Relaxed structures: I4/mmm TaNi2(110) on R3m ZrCl2(0001)

4 cells of TaNi2(110) on 7 of ZrCl2(0001), with [1-11] along [41-50]; the film is strained by +1.1% and −0.5% in the plane and +0.1% along its normal. The learned potential PET-MAD placed the film on the substrate, for up to three pairs of terminations. DFT then relaxed up to 6 Å on each side of the interface, with the rest of the substrate held and the rest of the film rigid, and the same atoms of each slab alone.

The interface (56 Cl, 48 Ni, 24 Ta and 28 Zr atoms), relaxed in r2SCAN+rVV10:
156
Lattice="-1.6944 8.8046 0 -6.7778 -5.8697 0 0 0 50.4" pbc="T T F"
Cl -6.777 -1.958 6.811
Cl -3.388 -1.958 6.811
Cl -5.083 0.977 6.811
Cl -1.694 0.977 6.811
Cl -6.777 3.912 6.811
Cl -3.388 3.912 6.811
Cl -1.694 6.847 6.811
Zr -5.084 -2.935 8.528
Zr -6.778 0 8.528
Zr -3.389 0 8.528
Zr -0.001 0 8.528
Zr -5.084 2.935 8.528
Zr -1.695 2.935 8.528
Zr -3.389 5.87 8.528
Cl -6.778 -1.957 10.241
Cl -3.389 -1.957 10.241
Cl -5.083 0.978 10.241
Cl -1.694 0.978 10.241
Cl -6.778 3.913 10.241
Cl -3.389 3.913 10.241
Cl -1.694 6.848 10.241
Cl -5.083 -2.935 13.265
Cl -6.778 0 13.265
Cl -3.389 0 13.265
Cl 0 0 13.265
Cl -5.083 2.935 13.265
Cl -1.694 2.935 13.265
Cl -3.389 5.87 13.265
Zr -6.778 -3.913 14.979
Zr -5.083 -0.978 14.979
Zr -1.694 -0.978 14.979
Zr -6.778 1.957 14.979
Zr -3.389 1.957 14.979
Zr -5.083 4.891 14.979
Zr -1.694 4.891 14.979
Cl -5.083 -2.935 16.693
Cl -6.778 0 16.693
Cl -3.389 0 16.693
Cl 0 0 16.693
Cl -5.083 2.935 16.693
Cl -1.694 2.935 16.693
Cl -3.389 5.87 16.693
Cl -6.778 -3.913 19.74
Cl -5.083 -0.978 19.74
Cl -1.694 -0.978 19.74
Cl -6.778 1.957 19.74
Cl -3.389 1.957 19.74
Cl -5.083 4.891 19.74
Cl -1.694 4.891 19.74
Zr -6.778 -1.957 21.453
Zr -3.389 -1.957 21.453
Zr -5.083 0.978 21.453
Zr -1.694 0.978 21.453
Zr -6.778 3.913 21.453
Zr -3.389 3.913 21.453
Zr -1.694 6.848 21.453
Cl -6.778 -3.913 23.167
Cl -5.083 -0.978 23.167
Cl -1.694 -0.978 23.167
Cl -6.778 1.957 23.167
Cl -3.389 1.957 23.167
Cl -5.083 4.891 23.167
Cl -1.694 4.891 23.167
Cl -1.704 6.851 26.147
Cl -6.79 -1.959 26.151
Cl -3.394 -1.949 26.156
Cl -5.086 0.993 26.17
Cl -1.711 0.975 26.166
Cl -6.773 3.909 26.163
Cl -3.396 3.903 26.172
Zr -5.089 -2.933 27.856
Zr -6.785 0.007 27.859
Zr -3.41 0.003 27.886
Zr -0.007 0.001 27.864
Zr -5.083 2.94 27.903
Zr -1.699 2.926 27.88
Zr -3.393 5.864 27.866
Cl -6.778 -1.949 29.544
Cl -3.393 -1.96 29.564
Cl -1.698 0.944 29.604
Cl -5.133 0.983 29.646
Cl -6.791 3.933 29.583
Cl -3.35 3.921 29.646
Cl -1.705 6.845 29.55
Ta -5.912 1.114 32.599
Ta -2.562 4.058 32.597
Ta -5.084 -3.285 32.656
Ni -6.801 -1.343 32.722
Ta -1.693 -0.329 32.65
Ni -0.855 2.12 32.748
Ni -7.627 3.066 32.738
Ni -1.691 6.529 32.708
Ni -4.238 -0.826 32.76
Ni -3.401 1.599 32.757
Ni -5.089 3.589 32.755
Ni -4.251 6.011 32.755
Ni -5.452 -4.492 34.822
Ta -7.179 -2.55 34.843
Ni -4.619 -2.104 34.83
Ni -2.064 -1.551 34.824
Ni -6.294 -0.092 34.792
Ni -1.228 0.834 34.826
Ta -8.013 1.84 34.834
Ni -5.473 2.297 34.804
Ni -2.906 2.851 34.808
Ni -2.087 5.24 34.784
Ta -3.786 0.38 34.859
Ta -4.625 4.781 34.855
Ni -6.797 -1.309 37.045
Ta -5.938 1.124 37.049
Ni -7.649 3.089 37.048
Ta -2.545 4.062 37.049
Ni -1.719 6.505 37.04
Ta -5.091 -3.279 37.057
Ni -4.261 -0.829 37.058
Ta -1.696 -0.343 37.056
Ni -3.41 1.627 37.052
Ni -0.873 2.108 37.052
Ni -5.109 3.57 37.05
Ni -4.26 6.027 37.055
Ni -5.487 -4.508 39.26
Ta -7.184 -2.552 39.26
Ni -4.643 -2.064 39.26
Ni -2.098 -1.573 39.26
Ni -6.334 -0.105 39.26
Ta -3.795 0.383 39.26
Ni -1.254 0.871 39.26
Ta -8.031 1.85 39.26
Ni -5.49 2.339 39.26
Ni -2.945 2.829 39.26
Ta -4.642 4.785 39.26
Ni -2.102 5.274 39.26
Ta -5.072 -3.282 41.464
Ni -6.776 -1.344 41.481
Ni -4.222 -0.816 41.485
Ta -1.683 -0.347 41.464
Ta -5.919 1.12 41.464
Ni -3.387 1.591 41.481
Ni -0.833 2.119 41.485
Ni -7.623 3.058 41.481
Ni -5.069 3.586 41.485
Ta -2.53 4.055 41.464
Ni -4.235 5.993 41.481
Ni -1.68 6.521 41.485
Ni -5.484 -4.486 43.59
Ta -7.187 -2.549 43.642
Ni -4.652 -2.084 43.591
Ni -2.095 -1.551 43.59
Ni -6.331 -0.084 43.59
Ta -3.798 0.386 43.642
Ni -1.263 0.851 43.591
Ta -8.034 1.853 43.642
Ni -5.499 2.318 43.591
Ni -2.942 2.851 43.59
Ta -4.645 4.788 43.642
Ni -2.11 5.253 43.591

The strained slab of I4/mmm TaNi2(110) alone (48 Ni and 24 Ta atoms), relaxed in r2SCAN+rVV10:
72
Lattice="-1.6944 8.8046 0 -6.7778 -5.8697 0 0 0 24" pbc="T T F"
Ta -5.092 -3.275 6.472
Ta -1.704 -0.34 6.472
Ta -5.94 1.127 6.473
Ta -2.551 4.062 6.472
Ni -6.801 -1.331 6.577
Ni -4.249 -0.812 6.577
Ni -3.412 1.603 6.576
Ni -0.86 2.123 6.576
Ni -7.648 3.071 6.576
Ni -5.096 3.59 6.577
Ni -4.259 6.006 6.576
Ni -1.707 6.525 6.577
Ni -5.452 -4.489 8.656
Ta -7.178 -2.553 8.687
Ni -4.623 -2.099 8.657
Ni -2.063 -1.555 8.656
Ni -6.298 -0.088 8.657
Ta -3.789 0.382 8.687
Ni -1.235 0.836 8.656
Ta -8.025 1.849 8.688
Ni -5.472 2.304 8.658
Ni -2.91 2.848 8.656
Ta -4.636 4.784 8.688
Ni -2.082 5.238 8.657
Ta -5.108 -3.271 10.896
Ni -6.828 -1.301 10.895
Ni -4.289 -0.82 10.895
Ta -1.719 -0.336 10.896
Ta -5.955 1.131 10.897
Ni -3.438 1.634 10.895
Ni -0.9 2.115 10.895
Ni -7.674 3.101 10.895
Ni -5.136 3.583 10.896
Ta -2.566 4.066 10.896
Ni -4.286 6.037 10.895
Ni -1.747 6.517 10.895
Ni -5.491 -4.507 13.103
Ta -7.188 -2.551 13.103
Ni -4.647 -2.062 13.103
Ni -2.102 -1.572 13.103
Ni -6.338 -0.104 13.103
Ta -3.799 0.384 13.103
Ni -1.258 0.873 13.103
Ta -8.035 1.851 13.103
Ni -5.495 2.34 13.103
Ni -2.949 2.831 13.103
Ta -4.646 4.786 13.103
Ni -2.106 5.275 13.103
Ta -5.076 -3.281 15.307
Ni -6.78 -1.343 15.325
Ni -4.226 -0.815 15.328
Ta -1.687 -0.346 15.307
Ta -5.923 1.121 15.307
Ni -3.392 1.592 15.325
Ni -0.837 2.12 15.328
Ni -7.628 3.059 15.325
Ni -5.073 3.587 15.328
Ta -2.534 4.056 15.307
Ni -4.239 5.994 15.325
Ni -1.684 6.522 15.328
Ni -5.488 -4.485 17.434
Ni -4.656 -2.083 17.435
Ni -2.099 -1.55 17.434
Ni -6.335 -0.082 17.434
Ni -1.267 0.852 17.435
Ni -5.503 2.319 17.435
Ni -2.946 2.852 17.434
Ni -2.114 5.254 17.435
Ta -7.191 -2.548 17.485
Ta -3.802 0.387 17.485
Ta -8.038 1.855 17.485
Ta -4.649 4.789 17.485
